Relaxed point defects in Hf2AuN (P63/mmc)

Each is one defect in a periodic cell, named by the atoms that it adds and removes. Nearby atoms may have rearranged, and its site needn't be the most stable one. Unless it was free, the lattice is the bulk crystal's, which may come from another functional.

One interstitial S atom (Au18Hf36N18S), relaxed in r2SCAN with the lattice free:
73
Lattice="4.9204 8.4816 0 4.9162 -8.4792 0 0 0 -13.8371" pbc="T T T"
N 1.657 2.838 -13.82
Hf 3.284 -1.894 -12.745
Hf 6.543 -1.903 -12.718
Hf 8.161 0.975 -12.686
Hf 6.552 3.793 -12.709
Hf 4.978 0.899 -12.577
Hf 3.323 3.783 -12.636
Hf 4.926 6.607 -12.604
Hf 4.934 -4.674 -12.547
Hf 1.623 0.946 -12.539
S 5.566 -6.083 -10.404
Au 3.133 -3.788 -10.404
Au 6.858 -3.486 -10.404
Au 4.686 -1.411 -10.404
Au 2.015 -1.14 -10.404
Au 7.024 -0.364 -10.404
Au 9.573 0.031 -10.404
Au 3.482 1.853 -10.404
Au 6.549 2.265 -10.404
Au 4.93 4.72 -10.404
Hf 4.934 -4.674 -8.261
Hf 1.623 0.946 -8.269
Hf 4.978 0.899 -8.231
Hf 3.323 3.783 -8.172
Hf 4.926 6.607 -8.204
Hf 3.284 -1.894 -8.063
Hf 6.543 -1.903 -8.091
Hf 8.161 0.975 -8.123
Hf 6.552 3.793 -8.1
N 1.657 2.838 -6.989
N 3.284 -5.615 -6.909
N 4.927 -2.85 -6.878
N 0.014 0.007 -6.92
N 3.276 0.022 -6.946
N 6.566 0.013 -6.871
N 4.919 2.816 -6.931
N 3.298 5.647 -6.923
N 6.549 5.671 -6.877
Hf 4.932 -6.585 -5.749
Hf 6.573 -3.79 -5.685
Hf 1.625 -0.908 -5.691
Hf 4.931 -0.929 -5.658
Hf 8.213 -0.928 -5.697
Hf 3.28 1.879 -5.748
Hf 6.556 1.887 -5.667
Hf 4.915 4.735 -5.664
Hf 3.299 -3.78 -5.643
Au 4.95 -4.754 -3.486
Au 6.596 -1.895 -3.486
Au 3.249 -1.832 -3.486
Au 1.643 0.999 -3.486
Au 4.872 0.981 -3.486
Au 8.263 0.973 -3.486
Au 3.281 3.719 -3.486
Au 6.539 3.768 -3.486
Au 4.919 6.623 -3.486
Hf 3.299 -3.78 -1.328
Hf 6.573 -3.79 -1.286
Hf 1.625 -0.908 -1.28
Hf 4.931 -0.929 -1.314
Hf 8.213 -0.928 -1.275
Hf 6.556 1.887 -1.305
Hf 4.915 4.735 -1.307
Hf 4.932 -6.585 -1.222
Hf 3.28 1.879 -1.223
N 3.284 -5.615 -0.062
N 4.927 -2.85 -0.094
N 0.014 0.007 -0.051
N 6.566 0.013 -0.101
N 6.549 5.671 -0.094
N 3.276 0.022 -0.025
N 4.919 2.816 -0.04
N 3.298 5.647 -0.048
